Relaxed structures from a DFT study of these cases:
- the reaction Si(tfac)2* + Htfac(g) → Si(tfac)3* + H* (on O) (tfac = trifluoroacetylacetonate) at a top Si atom (originally bonded to 4 O) on amorphous SiO2 with 1.4 free OH per nm²
- a top Si atom (originally bonded to 4 O) carrying 2 tfac (the surface has 2 H on its O atoms; tfac = trifluoroacetylacetonate) on amorphous SiO2 with 1.4 free OH per nm²
- a top Si atom (originally bonded to 4 O) carrying 3 tfac (the surface has 3 H on its O atoms; tfac = trifluoroacetylacetonate) on amorphous SiO2 with 1.4 free OH per nm²

They can include metastable forms and reference structures, such as a clean host or a free molecule. Learned potentials proposed many of the starting structures, and made any amorphous part.

A slab (C15F9H23O64Si29), relaxed in r2SCAN+rVV10 with the first 34 atoms held:
140
Lattice="12.0481 0 0 -0.1842 12.0409 0 0 0 30" pbc="T T F"
H 6.495 8.504 6
H 1.397 2.37 6.221
H 5.891 4.253 6.189
H 11.44 11.547 6.236
O 0.269 11.591 6.618
O 0.771 2.226 6.933
O 8.161 3.645 7.092
H 10.633 4.226 7.212
Si 6.606 3.958 7.436
Si 6.571 8.685 7.449
Si 0.771 0.764 7.654
O 7.192 10.182 7.744
H 2.94 4.14 7.884
Si 9.444 3.98 8.027
O 5.941 2.668 8.148
O 7.549 7.546 8.092
O 5.076 8.57 8.086
O 2.237 0.405 8.21
O 6.488 5.182 8.481
O 9.145 0.083 8.704
O 11.695 0.874 8.784
O 9.067 5.368 8.81
O 3.884 10.753 8.875
O 9.703 2.679 8.951
Si 7.654 6.183 8.968
Si 7.948 10.878 9.001
Si 3.326 0.06 9.346
Si 10.2 1.178 9.301
Si 4.285 9.267 9.312
O 8.806 9.659 9.647
O 2.968 8.441 9.835
O 6.863 11.426 10.101
O 5.329 9.28 10.562
O 2.308 11.819 10.685
Si 3.045 4.285 9.374
O 4.469 1.136 9.635
Si 5.366 2.456 9.622
O 3.111 5.878 9.556
O 4.421 3.691 10.029
O 1.819 3.641 10.225
O 6.699 2.323 10.526
O 7.328 6.415 10.539
Si 2.87 7.042 10.622
O 10.347 1.062 10.884
O 1.44 6.886 11.315
Si 9.118 9.445 11.264
O 9.075 3.197 11.61
O 11.745 3.18 11.677
O 4.121 7.095 11.683
O 10.558 10.032 11.677
Si 7.051 11.527 11.699
Si 7.669 2.449 11.777
Si 1.301 3.358 11.751
O 8.965 7.921 11.797
Si 10.434 2.311 11.932
Si 5.02 8.441 11.937
Si 7.647 6.991 12.019
Si 1.965 0.302 12.145
O 7.977 10.282 12.076
O 8.117 0.85 12.196
O 1.967 1.94 12.235
O 6.42 7.941 12.532
O 0.282 11.81 12.466
O 5.729 11.771 12.589
O 1.589 4.681 12.68
O 11.371 6.081 12.709
Si 0.918 6.205 12.705
O 4.18 9.393 12.9
O 6.815 2.997 12.99
Si 11.228 10.732 12.995
O 7.732 5.841 13.161
H 4.827 5.892 13.224
O 2.8 11.704 13.24
O 10.305 1.649 13.368
H 10.878 6.506 13.437
O -0.013 9.571 13.796
Si 9.095 0.599 13.928
O 1.423 7.253 13.862
Si 3.535 10.441 13.937
O 9.998 11.353 13.898
O 5.18 5.439 13.997
Si 5.967 11.978 14.24
Si 6.733 5.522 14.447
O 7.556 11.635 14.412
Si 7.046 2.616 14.564
Si 1.095 8.683 14.596
O 5.908 1.453 14.813
O 8.465 1.886 14.825
O 2.453 9.582 14.784
O 4.785 11.023 14.842
O 10.376 7.079 15.11
O 6.995 4.083 15.224
H 9.529 7.501 15.303
F 0.257 2.618 15.38
H 10.274 6.147 15.428
O 6.994 6.674 15.538
O 10.585 4.553 15.65
H 11.814 7.809 16.025
O 0.569 8.367 16.098
H 9.225 10.314 16.177
F 10.893 1.286 16.35
C 11.49 2.504 16.417
C 10.457 3.668 16.49
F 4.327 3.553 16.574
F 2.499 4.702 16.755
H 10.632 9.566 16.907
H 2.849 7.085 16.973
O 8.389 8.037 16.977
C 3.92 7.025 17.102
C 9.652 10.004 17.133
H 4.507 10.305 17.066
C 4.539 5.811 17.244
Si 7.112 6.782 17.193
C 3.719 4.521 17.259
O 8.347 5.551 17.325
C 4.674 8.197 17.288
O 5.951 8.193 17.299
H 2.953 9.466 17.346
F 0.197 2.491 17.539
O 5.787 5.614 17.478
C 9.529 3.538 17.555
C 4.011 9.49 17.589
C 8.782 8.976 17.749
H 9.797 10.863 17.784
C 8.504 4.392 17.905
H 9.605 2.629 18.134
H 6.64 3.575 18.516
F 3.587 4.098 18.534
H 4.126 9.667 18.664
C 7.558 3.944 18.978
O 7.181 6.997 19.017
C 8.432 9.01 19.11
H 8.003 3.138 19.557
H 7.278 4.764 19.635
C 7.685 7.988 19.644
H 8.795 9.804 19.741
C 7.355 7.956 21.134
F 6.033 8.113 21.308
F 7.703 6.779 21.667
F 7.979 8.924 21.814

A slab (C15F9H23O64Si29), relaxed in r2SCAN+rVV10 with the first 34 atoms held:
140
Lattice="12.0481 0 0 -0.1842 12.0409 0 0 0 30" pbc="T T F"
H 6.495 8.504 6
H 1.397 2.37 6.221
H 5.891 4.253 6.189
H 11.44 11.547 6.236
O 0.269 11.591 6.618
O 0.771 2.226 6.933
O 8.161 3.645 7.092
H 10.633 4.226 7.212
Si 6.606 3.958 7.436
Si 6.571 8.685 7.449
Si 0.771 0.764 7.654
O 7.192 10.182 7.744
H 2.94 4.14 7.884
Si 9.444 3.98 8.027
O 5.941 2.668 8.148
O 7.549 7.546 8.092
O 5.076 8.57 8.086
O 2.237 0.405 8.21
O 6.488 5.182 8.481
O 9.145 0.083 8.704
O 11.695 0.874 8.784
O 9.067 5.368 8.81
O 3.884 10.753 8.875
O 9.703 2.679 8.951
Si 7.654 6.183 8.968
Si 7.948 10.878 9.001
Si 3.326 0.06 9.346
Si 10.2 1.178 9.301
Si 4.285 9.267 9.312
O 8.806 9.659 9.647
O 2.968 8.441 9.835
O 6.863 11.426 10.101
O 5.329 9.28 10.562
O 2.308 11.819 10.685
Si 3.046 4.289 9.371
O 3.129 5.881 9.545
O 4.47 1.134 9.633
Si 5.362 2.455 9.62
O 4.417 3.687 10.032
O 1.814 3.657 10.222
O 6.692 2.321 10.527
O 7.347 6.396 10.552
Si 2.892 7.04 10.618
O 10.338 1.065 10.886
O 1.463 6.887 11.307
Si 9.12 9.447 11.261
O 9.066 3.204 11.601
O 11.742 3.177 11.671
Si 1.296 3.363 11.746
O 4.142 7.087 11.676
O 10.558 10.051 11.652
Si 7.044 11.521 11.699
Si 7.662 2.455 11.776
O 8.977 7.924 11.802
Si 10.426 2.32 11.928
Si 5.029 8.437 11.938
Si 7.659 6.991 12.029
Si 1.966 0.309 12.142
O 7.981 10.285 12.075
O 8.102 0.854 12.205
O 1.975 1.949 12.224
O 6.443 7.959 12.517
O 0.279 11.829 12.464
O 11.362 6.088 12.611
O 5.718 11.753 12.584
O 1.583 4.684 12.68
Si 0.906 6.209 12.68
O 4.176 9.377 12.905
O 6.809 3.012 12.989
Si 11.218 10.75 12.975
O 7.756 5.863 13.206
O 2.802 11.708 13.233
H 10.858 6.51 13.336
O 10.28 1.666 13.365
H 4.956 5.972 13.607
O -0.041 9.58 13.772
Si 9.074 0.605 13.91
O 1.378 7.249 13.859
Si 3.521 10.434 13.931
O 9.982 11.367 13.871
Si 5.947 11.957 14.238
O 7.541 11.629 14.407
O 5.39 6.035 14.463
Si 7.025 2.598 14.559
Si 6.947 5.59 14.628
Si 1.053 8.689 14.584
O 5.882 1.441 14.788
O 8.446 1.877 14.832
O 2.414 9.586 14.755
O 4.77 11.003 14.844
F 0.511 2.562 14.897
O 10.436 7.051 14.97
O 6.937 4.052 15.234
H 9.558 7.394 15.177
H 10.413 6.116 15.286
O 10.835 4.481 15.377
O 7.649 6.441 15.784
H 3.876 8.012 15.9
H 11.757 7.849 16.006
C 11.978 2.525 16.089
O 0.514 8.401 16.085
H 9.093 10.526 16.054
F 11.276 1.37 16.184
C 11.061 3.758 16.34
H 10.642 9.998 16.677
F 0.909 2.456 17.017
C 4.021 8.131 16.98
O 8.701 8.201 17.035
C 9.643 10.337 16.978
H 4.319 9.159 17.167
C 5.084 7.177 17.348
H 3.76 5.474 17.425
Si 7.833 6.684 17.431
O 6.272 7.635 17.443
H 3.064 7.899 17.446
C 4.779 5.812 17.534
O 9.353 5.835 17.527
H 9.732 11.246 17.567
C 10.623 3.868 17.69
C 8.974 9.247 17.717
F 6.364 2.635 17.755
F 4.247 3.106 17.761
C 5.768 4.927 17.858
O 7.017 5.193 17.966
C 5.441 3.481 18.222
C 9.803 4.828 18.234
H 10.979 3.105 18.368
C 8.676 9.337 19.086
O 7.876 7.112 19.214
F 5.428 3.36 19.565
H 8.892 10.242 19.63
C 9.489 4.758 19.696
C 8.158 8.243 19.733
H 8.414 4.732 19.866
H 9.95 3.883 20.147
H 9.866 5.654 20.193
C 7.872 8.28 21.232
F 6.575 8.036 21.458
F 8.174 9.463 21.777
F 8.585 7.338 21.866

A slab (C15F9H23O64Si29), relaxed in r2SCAN+rVV10 with the first 34 atoms held:
140
Lattice="12.0481 0 0 -0.1842 12.0409 0 0 0 30" pbc="T T F"
H 6.495 8.504 6
H 1.397 2.37 6.221
H 5.891 4.253 6.189
H 11.44 11.547 6.236
O 0.269 11.591 6.618
O 0.771 2.226 6.933
O 8.161 3.645 7.092
H 10.633 4.226 7.212
Si 6.606 3.958 7.436
Si 6.571 8.685 7.449
Si 0.771 0.764 7.654
O 7.192 10.182 7.744
H 2.94 4.14 7.884
Si 9.444 3.98 8.027
O 5.941 2.668 8.148
O 7.549 7.546 8.092
O 5.076 8.57 8.086
O 2.237 0.405 8.21
O 6.488 5.182 8.481
O 9.145 0.083 8.704
O 11.695 0.874 8.784
O 9.067 5.368 8.81
O 3.884 10.753 8.875
O 9.703 2.679 8.951
Si 7.654 6.183 8.968
Si 7.948 10.878 9.001
Si 3.326 0.06 9.346
Si 10.2 1.178 9.301
Si 4.285 9.267 9.312
O 8.806 9.659 9.647
O 2.968 8.441 9.835
O 6.863 11.426 10.101
O 5.329 9.28 10.562
O 2.308 11.819 10.685
Si 3.04 4.286 9.373
O 4.467 1.139 9.634
Si 5.361 2.459 9.621
O 3.087 5.876 9.575
O 4.419 3.696 10.027
O 1.815 3.624 10.211
O 6.691 2.327 10.531
O 7.307 6.403 10.535
Si 2.852 7.05 10.633
O 10.347 1.061 10.884
O 1.419 6.914 11.327
Si 9.117 9.439 11.269
O 9.075 3.202 11.596
O 11.741 3.186 11.668
Si 1.297 3.36 11.74
O 4.104 7.104 11.694
O 10.56 9.999 11.716
Si 7.053 11.53 11.699
Si 7.671 2.454 11.774
O 8.944 7.909 11.778
Si 10.432 2.317 11.925
Si 5.012 8.447 11.938
Si 7.625 6.983 12.01
Si 1.96 0.301 12.144
O 7.98 10.286 12.077
O 8.12 0.856 12.196
O 1.954 1.941 12.234
O 6.411 7.944 12.532
O 0.281 11.797 12.465
O 5.731 11.781 12.59
O 1.593 4.691 12.653
O 11.362 6.007 12.75
Si 0.898 6.205 12.708
O 4.186 9.417 12.889
O 6.833 3.006 12.997
Si 11.233 10.723 13.025
O 7.696 5.837 13.158
H 4.795 5.882 13.225
O 2.804 11.722 13.241
H 10.789 6.578 13.311
O 10.299 1.667 13.366
Si 9.093 0.61 13.925
O 1.389 7.256 13.868
O 0.005 9.608 13.871
Si 3.542 10.458 13.933
O 10.004 11.375 13.909
O 5.149 5.432 13.999
Si 5.969 11.985 14.242
Si 6.697 5.525 14.45
O 7.559 11.648 14.406
Si 7.054 2.621 14.569
O 9.973 7.46 14.563
H 9.021 7.594 14.629
Si 1.114 8.682 14.626
O 5.913 1.463 14.815
O 8.473 1.892 14.847
O 2.472 9.589 14.773
O 4.788 11.035 14.845
F 0.109 3.584 15.085
O 6.984 4.09 15.233
H 10.202 6.998 15.389
O 6.971 6.681 15.531
F 1.434 4.99 16.069
H 9.465 10.258 16.101
O 0.699 8.359 16.156
C 0.389 4.178 16.258
H 0.27 7.491 16.307
O 11.213 6.193 16.59
C 11.195 4.961 16.748
H 10.853 9.381 16.728
O 8.257 8.241 16.875
F 4.043 3.571 16.999
C 9.918 9.882 17.017
F 0.76 3.212 17.117
H 4.309 10.126 17.056
Si 7.136 6.88 17.177
C 10.171 4.174 17.3
O 8.529 5.816 17.29
O 5.854 8.165 17.256
H 2.806 9.209 17.4
H 10.392 3.133 17.489
C 4.609 8.074 17.52
C 8.897 4.621 17.618
O 5.977 5.587 17.58
H 7.129 3.436 17.707
C 3.972 6.839 17.744
C 9.035 8.884 17.652
C 3.855 9.343 17.659
H 10.172 10.689 17.704
C 4.715 5.69 17.777
H 2.909 6.808 17.92
C 4.067 4.343 18.089
C 7.968 3.71 18.347
F 2.82 4.483 18.546
H 8.49 2.814 18.672
H 3.913 9.644 18.712
F 4.777 3.699 19.032
O 7.264 7.101 18.988
C 9.054 8.655 19.043
H 7.543 4.226 19.21
C 8.15 7.791 19.603
H 9.744 9.198 19.668
C 8.101 7.574 21.112
F 8.316 6.281 21.397
F 6.895 7.905 21.593
F 9.02 8.298 21.761

A slab (C15F9H23O64Si29), relaxed in r2SCAN+rVV10 with the first 34 atoms held:
140
Lattice="12.0481 0 0 -0.1842 12.0409 0 0 0 30" pbc="T T F"
H 6.495 8.504 6
H 1.397 2.37 6.221
H 5.891 4.253 6.189
H 11.44 11.547 6.236
O 0.269 11.591 6.618
O 0.771 2.226 6.933
O 8.161 3.645 7.092
H 10.633 4.226 7.212
Si 6.606 3.958 7.436
Si 6.571 8.685 7.449
Si 0.771 0.764 7.654
O 7.192 10.182 7.744
H 2.94 4.14 7.884
Si 9.444 3.98 8.027
O 5.941 2.668 8.148
O 7.549 7.546 8.092
O 5.076 8.57 8.086
O 2.237 0.405 8.21
O 6.488 5.182 8.481
O 9.145 0.083 8.704
O 11.695 0.874 8.784
O 9.067 5.368 8.81
O 3.884 10.753 8.875
O 9.703 2.679 8.951
Si 7.654 6.183 8.968
Si 7.948 10.878 9.001
Si 3.326 0.06 9.346
Si 10.2 1.178 9.301
Si 4.285 9.267 9.312
O 8.806 9.659 9.647
O 2.968 8.441 9.835
O 6.863 11.426 10.101
O 5.329 9.28 10.562
O 2.308 11.819 10.685
Si 2.903 4.286 9.375
O 4.488 1.139 9.65
Si 5.312 2.524 9.622
O 2.99 5.877 9.572
O 4.264 3.679 10
O 1.663 3.654 10.247
O 6.574 2.739 10.596
O 7.374 6.432 10.551
Si 2.876 7.056 10.642
O 10.415 1.048 10.894
Si 9.182 9.512 11.261
O 1.473 6.929 11.405
O 9.142 3.254 11.597
Si 7.676 2.578 11.741
O 4.151 7.112 11.662
O 10.683 9.971 11.656
Si 7.13 11.639 11.663
O 8.038 1.013 11.799
Si 1.264 3.318 11.806
O 9.012 7.983 11.804
Si 5.046 8.445 11.931
Si 10.347 2.221 12.016
O 11.73 3.042 11.975
Si 7.696 7.039 12.012
O 8.122 10.436 12.089
Si 2.055 0.293 12.171
O 2.024 1.931 12.242
O 6.472 7.992 12.52
O 0.405 11.738 12.551
O 5.83 11.817 12.609
O 1.607 4.643 12.729
Si 1.053 6.202 12.799
H 10.951 6.861 12.787
O 11.493 6.074 12.907
O 4.31 9.415 12.951
Si 11.423 10.559 12.996
O 7.078 3.08 13.113
O 7.845 5.959 13.204
O 2.959 11.752 13.225
O 10.001 1.565 13.463
O 0.19 9.358 13.717
O 1.675 7.178 13.953
Si 3.691 10.505 13.962
O 10.255 11.111 13.993
Si 6.226 0.126 14.21
Si 9.492 0.329 14.408
O 7.672 12.012 14.403
H 10.36 4.052 14.516
H 6.337 7.744 14.528
H 11.976 3.305 14.583
O 5.803 1.616 14.736
Si 6.71 2.981 14.67
Si 1.323 8.625 14.653
Si 7.289 5.765 14.757
O 2.598 9.65 14.785
O 6.219 4.516 14.925
O 4.945 11.121 14.852
C 11.182 3.766 15.167
O 6.594 7.148 15.241
O 7.935 2.72 15.716
O 8.494 5.339 15.737
H 9.445 5.674 15.84
F 0.849 0.494 15.923
H 10.835 3 15.867
H 8.34 3.588 15.946
C 11.684 4.941 15.949
O 9.788 0.712 15.951
H 1.59 4.017 15.968
O 0.78 8.357 16.119
H 9.145 1.387 16.231
O 10.938 5.886 16.233
C 1.02 4.845 16.367
F 3.929 5.888 16.61
H 5.124 9.731 16.915
H 5.401 8.011 17.096
H 8.955 8.145 17.122
C 0.81 0.335 17.266
C 1.65 5.649 17.254
H 10.189 11.317 17.37
C 3.128 5.343 17.544
O 2.877 8.406 17.488
F 3.38 4.024 17.555
C 5.156 8.92 17.65
C 10.938 10.575 17.592
C 0.216 10.936 17.591
F 2.024 0.613 17.739
F 12.001 1.231 17.762
Si 1.101 8.337 17.761
H 8.47 9.699 17.845
O 1.208 10.161 17.796
O 1.135 6.623 17.936
C 9.14 8.848 17.941
C 10.568 9.257 17.895
O 11.413 8.337 18.152
C 3.815 8.792 18.265
H 5.922 9.131 18.391
F 3.504 5.836 18.735
H 8.943 8.305 18.866
O 1.32 8.44 19.569
C 3.603 9.065 19.624
C 2.368 8.827 20.18
H 4.421 9.391 20.245
C 2.137 9.004 21.68
F 1.181 9.92 21.89
F 1.737 7.854 22.23
F 3.244 9.409 22.316
